Relaxed structures from a DFT study of Mo(NH3)Cl3 adsorbed on Mo/N-terminated β-Mo2N(001)

They can include metastable forms and reference structures, such as a clean host or a free molecule. Learned potentials proposed many of the starting structures, and made any amorphous part.

A slab (Cl3H3Mo73N37), relaxed in rev-vdW-DF2 with the first 72 atoms held:
116
Lattice="12.0037 0 0 -3.0009 9.0027 0 0 0 27.5" pbc="T T F"
Mo 1.511 1.5 6
Mo 7.512 1.5 6
Mo -1.49 4.501 6
Mo 4.511 4.501 6
Mo 1.51 7.502 6
Mo 7.512 7.502 6
N 0.01 0 6.094
N 6.012 0 6.094
N 3.011 3.001 6.094
N 9.013 3.001 6.094
N 0.01 6.002 6.094
N 6.012 6.002 6.094
Mo 4.511 1.5 6.189
Mo 10.513 1.5 6.189
Mo 1.511 4.501 6.189
Mo 7.512 4.501 6.189
Mo -1.49 7.502 6.189
Mo 4.511 7.502 6.189
Mo 3.011 0 7.997
Mo 9.013 0 7.997
Mo 0.01 3.001 7.997
Mo 6.012 3.001 7.997
Mo 3.011 6.002 7.997
Mo 9.013 6.002 7.997
N 1.511 1.5 8.091
N 7.512 1.5 8.091
N -1.49 4.501 8.091
N 4.511 4.501 8.091
N 1.51 7.502 8.091
N 7.512 7.502 8.091
Mo 0.01 0 8.185
Mo 6.012 0 8.185
Mo 3.011 3.001 8.185
Mo 9.013 3.001 8.185
Mo 0.01 6.002 8.185
Mo 6.012 6.002 8.185
Mo 4.511 1.5 9.993
Mo 10.513 1.5 9.993
Mo 1.511 4.501 9.993
Mo 7.512 4.501 9.993
Mo -1.49 7.502 9.993
Mo 4.511 7.502 9.993
N 3.011 0 10.088
N 9.013 0 10.088
N 0.01 3.001 10.088
N 6.012 3.001 10.088
N 3.011 6.002 10.088
N 9.013 6.002 10.088
Mo 1.511 1.5 10.182
Mo 7.512 1.5 10.182
Mo -1.49 4.501 10.182
Mo 4.511 4.501 10.182
Mo 1.51 7.502 10.182
Mo 7.512 7.502 10.182
Mo 0.01 0 11.99
Mo 6.012 0 11.99
Mo 3.011 3.001 11.99
Mo 9.013 3.001 11.99
Mo 0.01 6.002 11.99
Mo 6.012 6.002 11.99
N 4.511 1.5 12.084
N 10.513 1.5 12.084
N 1.511 4.501 12.084
N 7.512 4.501 12.084
N -1.49 7.502 12.084
N 4.511 7.502 12.084
Mo 3.011 0 12.178
Mo 9.013 0 12.178
Mo 0.01 3.001 12.178
Mo 6.012 3.001 12.178
Mo 3.011 6.002 12.178
Mo 9.013 6.002 12.178
N 9.017 2.999 14.037
N -0.009 6.025 14.03
N 6.03 5.976 14.047
N 0.009 0.005 14.056
Mo 7.498 1.482 14.121
N 3.001 3.003 14.064
Mo -1.484 4.513 14.142
Mo 4.507 4.493 14.146
Mo 1.506 7.51 14.096
N 3.025 8.988 14.068
Mo 1.487 1.529 14.163
Mo 4.524 1.481 14.25
Mo 1.512 4.496 14.237
Mo 7.57 4.542 14.245
Mo 7.519 7.495 14.151
Mo 10.504 1.489 14.253
Mo -1.528 7.451 14.25
Mo 4.5 7.475 14.254
Mo 6.025 3.014 16.023
Mo 9.023 2.98 16.027
Mo 0.058 3.059 16.025
Mo 3.027 6.01 15.955
Mo 6.003 6.036 16.034
Mo 9.005 6.024 15.971
Mo -0.005 9.001 16.028
Mo 6.024 9 15.969
Mo 8.97 8.995 16.047
Mo 3.099 2.899 16.081
Mo 0.053 5.861 16.073
N 7.583 1.463 16.243
N 1.51 7.438 16.184
Mo 5.894 0.119 16.262
N 1.462 1.504 16.28
N 4.505 4.529 16.267
N 10.436 4.5 16.272
N 7.508 7.491 16.354
Mo 4.737 1.273 17.932
Cl 0.839 4.516 18.079
Cl 6.217 3.089 18.494
Cl -0.081 8.802 18.491
N 5.427 0.57 19.983
H 6.425 0.763 20.103
H 2.278 8.563 20.063
H 4.923 1.023 20.752

A slab (Cl3H3Mo73N37), relaxed in rev-vdW-DF2 with the first 72 atoms held:
116
Lattice="12.0037 0 0 -3.0009 9.0027 0 0 0 27.5" pbc="T T F"
Mo 1.511 1.5 6
Mo 7.512 1.5 6
Mo -1.49 4.501 6
Mo 4.511 4.501 6
Mo 1.51 7.502 6
Mo 7.512 7.502 6
N 0.01 0 6.094
N 6.012 0 6.094
N 3.011 3.001 6.094
N 9.013 3.001 6.094
N 0.01 6.002 6.094
N 6.012 6.002 6.094
Mo 4.511 1.5 6.189
Mo 10.513 1.5 6.189
Mo 1.511 4.501 6.189
Mo 7.512 4.501 6.189
Mo -1.49 7.502 6.189
Mo 4.511 7.502 6.189
Mo 3.011 0 7.997
Mo 9.013 0 7.997
Mo 0.01 3.001 7.997
Mo 6.012 3.001 7.997
Mo 3.011 6.002 7.997
Mo 9.013 6.002 7.997
N 1.511 1.5 8.091
N 7.512 1.5 8.091
N -1.49 4.501 8.091
N 4.511 4.501 8.091
N 1.51 7.502 8.091
N 7.512 7.502 8.091
Mo 0.01 0 8.185
Mo 6.012 0 8.185
Mo 3.011 3.001 8.185
Mo 9.013 3.001 8.185
Mo 0.01 6.002 8.185
Mo 6.012 6.002 8.185
Mo 4.511 1.5 9.993
Mo 10.513 1.5 9.993
Mo 1.511 4.501 9.993
Mo 7.512 4.501 9.993
Mo -1.49 7.502 9.993
Mo 4.511 7.502 9.993
N 3.011 0 10.088
N 9.013 0 10.088
N 0.01 3.001 10.088
N 6.012 3.001 10.088
N 3.011 6.002 10.088
N 9.013 6.002 10.088
Mo 1.511 1.5 10.182
Mo 7.512 1.5 10.182
Mo -1.49 4.501 10.182
Mo 4.511 4.501 10.182
Mo 1.51 7.502 10.182
Mo 7.512 7.502 10.182
Mo 0.01 0 11.99
Mo 6.012 0 11.99
Mo 3.011 3.001 11.99
Mo 9.013 3.001 11.99
Mo 0.01 6.002 11.99
Mo 6.012 6.002 11.99
N 4.511 1.5 12.084
N 10.513 1.5 12.084
N 1.511 4.501 12.084
N 7.512 4.501 12.084
N -1.49 7.502 12.084
N 4.511 7.502 12.084
Mo 3.011 0 12.178
Mo 9.013 0 12.178
Mo 0.01 3.001 12.178
Mo 6.012 3.001 12.178
Mo 3.011 6.002 12.178
Mo 9.013 6.002 12.178
Mo 1.486 1.535 14.046
N 3.006 2.998 14.03
N -0.009 6.012 14.047
N 3.007 8.995 14.027
N 0.007 0 14.053
N 9.006 3.001 14.065
N 6.022 5.985 14.061
Mo 1.544 7.481 14.053
Mo 7.479 1.491 14.155
Mo 1.509 4.531 14.249
Mo 4.504 4.461 14.156
Mo 10.492 4.518 14.169
Mo -1.563 7.441 14.231
Mo 7.53 7.492 14.169
Mo 4.544 1.532 14.255
Mo 10.523 1.514 14.265
Mo 7.522 4.504 14.277
Mo 4.507 7.468 14.256
Mo 9.041 0.011 15.965
Mo 0.011 3.003 15.966
Mo -0.014 5.967 16.042
Mo 3.007 6.014 15.961
Mo 6.004 6.042 16.049
Mo 9.03 6.022 15.986
Mo 6.015 0.03 16.093
Mo 3.044 3.018 16.095
Mo 6.002 2.985 16.104
Mo 9.06 2.991 16.058
Mo 8.969 8.977 16.055
N 1.442 1.51 16.16
N 1.5 7.446 16.176
Mo 3.108 0.106 16.258
N 7.576 1.486 16.262
N 4.513 4.556 16.274
N 10.494 4.505 16.364
N 7.508 7.482 16.368
Mo 4.196 1.194 17.967
Cl 2.678 3.027 18.541
Cl 6.181 3.159 18.533
Cl 3.026 8.679 18.542
N 3.363 0.369 19.89
H 2.349 0.505 19.916
H 0.557 8.369 19.957
H 3.766 0.827 20.715

A slab (Cl3H3Mo73N37), relaxed in rev-vdW-DF2 with the first 72 atoms held:
116
Lattice="12.0037 0 0 -3.0009 9.0027 0 0 0 27.5" pbc="T T F"
Mo 1.511 1.5 6
Mo 7.512 1.5 6
Mo -1.49 4.501 6
Mo 4.511 4.501 6
Mo 1.51 7.502 6
Mo 7.512 7.502 6
N 0.01 0 6.094
N 6.012 0 6.094
N 3.011 3.001 6.094
N 9.013 3.001 6.094
N 0.01 6.002 6.094
N 6.012 6.002 6.094
Mo 4.511 1.5 6.189
Mo 10.513 1.5 6.189
Mo 1.511 4.501 6.189
Mo 7.512 4.501 6.189
Mo -1.49 7.502 6.189
Mo 4.511 7.502 6.189
Mo 3.011 0 7.997
Mo 9.013 0 7.997
Mo 0.01 3.001 7.997
Mo 6.012 3.001 7.997
Mo 3.011 6.002 7.997
Mo 9.013 6.002 7.997
N 1.511 1.5 8.091
N 7.512 1.5 8.091
N -1.49 4.501 8.091
N 4.511 4.501 8.091
N 1.51 7.502 8.091
N 7.512 7.502 8.091
Mo 0.01 0 8.185
Mo 6.012 0 8.185
Mo 3.011 3.001 8.185
Mo 9.013 3.001 8.185
Mo 0.01 6.002 8.185
Mo 6.012 6.002 8.185
Mo 4.511 1.5 9.993
Mo 10.513 1.5 9.993
Mo 1.511 4.501 9.993
Mo 7.512 4.501 9.993
Mo -1.49 7.502 9.993
Mo 4.511 7.502 9.993
N 3.011 0 10.088
N 9.013 0 10.088
N 0.01 3.001 10.088
N 6.012 3.001 10.088
N 3.011 6.002 10.088
N 9.013 6.002 10.088
Mo 1.511 1.5 10.182
Mo 7.512 1.5 10.182
Mo -1.49 4.501 10.182
Mo 4.511 4.501 10.182
Mo 1.51 7.502 10.182
Mo 7.512 7.502 10.182
Mo 0.01 0 11.99
Mo 6.012 0 11.99
Mo 3.011 3.001 11.99
Mo 9.013 3.001 11.99
Mo 0.01 6.002 11.99
Mo 6.012 6.002 11.99
N 4.511 1.5 12.084
N 10.513 1.5 12.084
N 1.511 4.501 12.084
N 7.512 4.501 12.084
N -1.49 7.502 12.084
N 4.511 7.502 12.084
Mo 3.011 0 12.178
Mo 9.013 0 12.178
Mo 0.01 3.001 12.178
Mo 6.012 3.001 12.178
Mo 3.011 6.002 12.178
Mo 9.013 6.002 12.178
N 9.014 3.005 14.043
N -0.012 6.022 14.033
N 6.028 5.988 14.037
N 0.01 0.006 14.061
Mo 7.51 1.475 14.115
N 3 3.012 14.069
Mo 4.507 4.5 14.092
Mo 1.534 7.515 14.129
N 3.018 8.997 14.067
Mo 1.527 1.517 14.165
Mo -1.503 4.508 14.158
Mo 1.505 4.526 14.245
Mo 7.559 4.546 14.242
Mo 4.518 7.503 14.245
Mo 7.529 7.485 14.153
Mo 4.513 1.487 14.252
Mo 10.519 1.515 14.259
Mo -1.535 7.467 14.252
Mo 2.985 0.005 16.035
Mo 9.029 0.002 15.971
Mo -0.01 2.994 15.971
Mo 6.028 3.009 16.002
Mo 9.022 3.025 16.038
Mo 2.959 5.909 15.995
Mo -0.01 5.984 16.024
Mo 9.005 6.004 15.98
Mo 6.008 6.081 16.024
Mo 11.963 0.013 16.053
Mo 3.015 2.998 16.121
N 7.6 1.465 16.228
N 4.575 4.528 16.166
N 1.512 7.433 16.233
Mo 5.892 0.11 16.257
N 1.449 1.513 16.278
N -1.501 4.513 16.337
N 7.532 7.498 16.353
Mo 4.743 1.296 17.907
Cl 2.307 4.524 18.103
Cl 6.22 3.119 18.469
Cl -0.084 8.84 18.503
N 5.446 0.582 19.94
H 2.388 8.563 19.965
H 6.42 0.856 20.099
H 4.881 0.948 20.714

A slab (Cl3H3Mo73N37, net moment 1.3 μB), relaxed in rev-vdW-DF2 with the first 72 atoms held:
116
Lattice="12.0037 0 0 -3.0009 9.0027 0 0 0 27.5" pbc="T T F"
Mo 1.511 1.5 6
Mo 7.512 1.5 6
Mo -1.49 4.501 6
Mo 4.511 4.501 6
Mo 1.51 7.502 6
Mo 7.512 7.502 6
N 0.01 0 6.094
N 6.012 0 6.094
N 3.011 3.001 6.094
N 9.013 3.001 6.094
N 0.01 6.002 6.094
N 6.012 6.002 6.094
Mo 4.511 1.5 6.189
Mo 10.513 1.5 6.189
Mo 1.511 4.501 6.189
Mo 7.512 4.501 6.189
Mo -1.49 7.502 6.189
Mo 4.511 7.502 6.189
Mo 3.011 0 7.997
Mo 9.013 0 7.997
Mo 0.01 3.001 7.997
Mo 6.012 3.001 7.997
Mo 3.011 6.002 7.997
Mo 9.013 6.002 7.997
N 1.511 1.5 8.091
N 7.512 1.5 8.091
N -1.49 4.501 8.091
N 4.511 4.501 8.091
N 1.51 7.502 8.091
N 7.512 7.502 8.091
Mo 0.01 0 8.185
Mo 6.012 0 8.185
Mo 3.011 3.001 8.185
Mo 9.013 3.001 8.185
Mo 0.01 6.002 8.185
Mo 6.012 6.002 8.185
Mo 4.511 1.5 9.993
Mo 10.513 1.5 9.993
Mo 1.511 4.501 9.993
Mo 7.512 4.501 9.993
Mo -1.49 7.502 9.993
Mo 4.511 7.502 9.993
N 3.011 0 10.088
N 9.013 0 10.088
N 0.01 3.001 10.088
N 6.012 3.001 10.088
N 3.011 6.002 10.088
N 9.013 6.002 10.088
Mo 1.511 1.5 10.182
Mo 7.512 1.5 10.182
Mo -1.49 4.501 10.182
Mo 4.511 4.501 10.182
Mo 1.51 7.502 10.182
Mo 7.512 7.502 10.182
Mo 0.01 0 11.99
Mo 6.012 0 11.99
Mo 3.011 3.001 11.99
Mo 9.013 3.001 11.99
Mo 0.01 6.002 11.99
Mo 6.012 6.002 11.99
N 4.511 1.5 12.084
N 10.513 1.5 12.084
N 1.511 4.501 12.084
N 7.512 4.501 12.084
N -1.49 7.502 12.084
N 4.511 7.502 12.084
Mo 3.011 0 12.178
Mo 9.013 0 12.178
Mo 0.01 3.001 12.178
Mo 6.012 3.001 12.178
Mo 3.011 6.002 12.178
Mo 9.013 6.002 12.178
N 3.017 8.997 14.04
N 0.011 0.001 14.053
Mo 7.493 1.494 14.146
N 3.006 3.007 14.061
N 9.012 2.997 14.053
N -0.003 6.016 14.052
N 6.023 5.988 14.051
Mo 1.506 7.532 14.14
Mo 1.515 1.512 14.15
Mo 4.523 1.486 14.247
Mo -1.503 4.512 14.153
Mo 1.517 4.512 14.248
Mo 4.506 4.489 14.156
Mo 7.513 7.503 14.16
Mo 10.511 1.493 14.259
Mo 7.549 4.527 14.254
Mo -1.521 7.474 14.25
Mo 4.519 7.488 14.257
Mo 9.024 0.006 15.974
Mo 0.008 3.012 15.981
Mo 9.065 3.01 16.048
Mo 0.024 5.935 16.047
Mo 2.997 5.991 15.968
Mo 6.02 6.03 16.041
Mo 9.012 6.007 15.972
Mo 8.984 8.992 16.047
Mo 3.012 0.018 16.07
Mo 5.967 0.035 16.119
Mo 3.102 2.916 16.086
Mo 6.002 2.987 16.073
N 7.573 1.495 16.241
N 1.496 7.459 16.237
N 1.44 1.528 16.262
N 4.499 4.558 16.276
N -1.504 4.517 16.351
N 7.519 7.493 16.354
Mo 4.478 1.527 18.124
H 2.288 3.635 18.198
Cl 6.148 3.198 18.568
Cl 3.158 8.828 18.567
Cl -0.216 8.882 18.566
N 2.96 3.083 18.787
H 3.505 3.788 19.302
H 2.363 2.569 19.45

A slab (Cl3H3Mo73N37), relaxed in rev-vdW-DF2 with the first 72 atoms held:
116
Lattice="12.0037 0 0 -3.0009 9.0027 0 0 0 27.5" pbc="T T F"
Mo 1.511 1.5 6
Mo 7.512 1.5 6
Mo -1.49 4.501 6
Mo 4.511 4.501 6
Mo 1.51 7.502 6
Mo 7.512 7.502 6
N 0.01 0 6.094
N 6.012 0 6.094
N 3.011 3.001 6.094
N 9.013 3.001 6.094
N 0.01 6.002 6.094
N 6.012 6.002 6.094
Mo 4.511 1.5 6.189
Mo 10.513 1.5 6.189
Mo 1.511 4.501 6.189
Mo 7.512 4.501 6.189
Mo -1.49 7.502 6.189
Mo 4.511 7.502 6.189
Mo 3.011 0 7.997
Mo 9.013 0 7.997
Mo 0.01 3.001 7.997
Mo 6.012 3.001 7.997
Mo 3.011 6.002 7.997
Mo 9.013 6.002 7.997
N 1.511 1.5 8.091
N 7.512 1.5 8.091
N -1.49 4.501 8.091
N 4.511 4.501 8.091
N 1.51 7.502 8.091
N 7.512 7.502 8.091
Mo 0.01 0 8.185
Mo 6.012 0 8.185
Mo 3.011 3.001 8.185
Mo 9.013 3.001 8.185
Mo 0.01 6.002 8.185
Mo 6.012 6.002 8.185
Mo 4.511 1.5 9.993
Mo 10.513 1.5 9.993
Mo 1.511 4.501 9.993
Mo 7.512 4.501 9.993
Mo -1.49 7.502 9.993
Mo 4.511 7.502 9.993
N 3.011 0 10.088
N 9.013 0 10.088
N 0.01 3.001 10.088
N 6.012 3.001 10.088
N 3.011 6.002 10.088
N 9.013 6.002 10.088
Mo 1.511 1.5 10.182
Mo 7.512 1.5 10.182
Mo -1.49 4.501 10.182
Mo 4.511 4.501 10.182
Mo 1.51 7.502 10.182
Mo 7.512 7.502 10.182
Mo 0.01 0 11.99
Mo 6.012 0 11.99
Mo 3.011 3.001 11.99
Mo 9.013 3.001 11.99
Mo 0.01 6.002 11.99
Mo 6.012 6.002 11.99
N 4.511 1.5 12.084
N 10.513 1.5 12.084
N 1.511 4.501 12.084
N 7.512 4.501 12.084
N -1.49 7.502 12.084
N 4.511 7.502 12.084
Mo 3.011 0 12.178
Mo 9.013 0 12.178
Mo 0.01 3.001 12.178
Mo 6.012 3.001 12.178
Mo 3.011 6.002 12.178
Mo 9.013 6.002 12.178
N 6.021 0.004 14.043
Mo 7.538 1.475 14.039
N 3.018 3.01 14.021
N 0.01 0.005 14.055
Mo 1.545 1.499 14.089
N 9.011 3.007 14.05
Mo 4.463 4.523 14.085
N 0.005 6.019 14.065
N 6.028 5.991 14.051
Mo 10.485 4.516 14.169
Mo 7.593 4.573 14.233
Mo 7.549 7.507 14.18
Mo 1.509 7.559 14.186
Mo 4.49 1.475 14.253
Mo 10.509 1.469 14.264
Mo 1.509 4.534 14.251
Mo -1.502 7.485 14.255
Mo 4.52 7.482 14.252
Mo -0.019 2.994 15.944
Mo 9.08 2.999 16.05
Mo 3.004 5.998 15.968
Mo 6.02 6.034 16.041
Mo 8.986 5.963 15.983
Mo 6.005 8.999 15.968
Mo 2.972 0.005 16.078
N 7.574 1.476 16.148
Mo 3.049 3.008 16.086
Mo 0.017 5.951 16.05
Mo -2.941 8.921 16.104
Mo 2.934 8.955 16.109
N 1.462 1.565 16.152
N 4.529 4.579 16.219
Mo 5.942 2.896 16.258
N 1.473 7.439 16.321
N -1.498 4.518 16.37
N 7.52 7.49 16.351
Mo 4.854 1.824 17.934
Cl -1.511 8.369 18.134
Cl 2.972 3.236 18.56
Cl 3.282 8.959 18.57
H 6.701 2.506 19.896
N 5.69 2.66 19.86
H 5.514 3.667 19.905
H 5.276 2.23 20.695
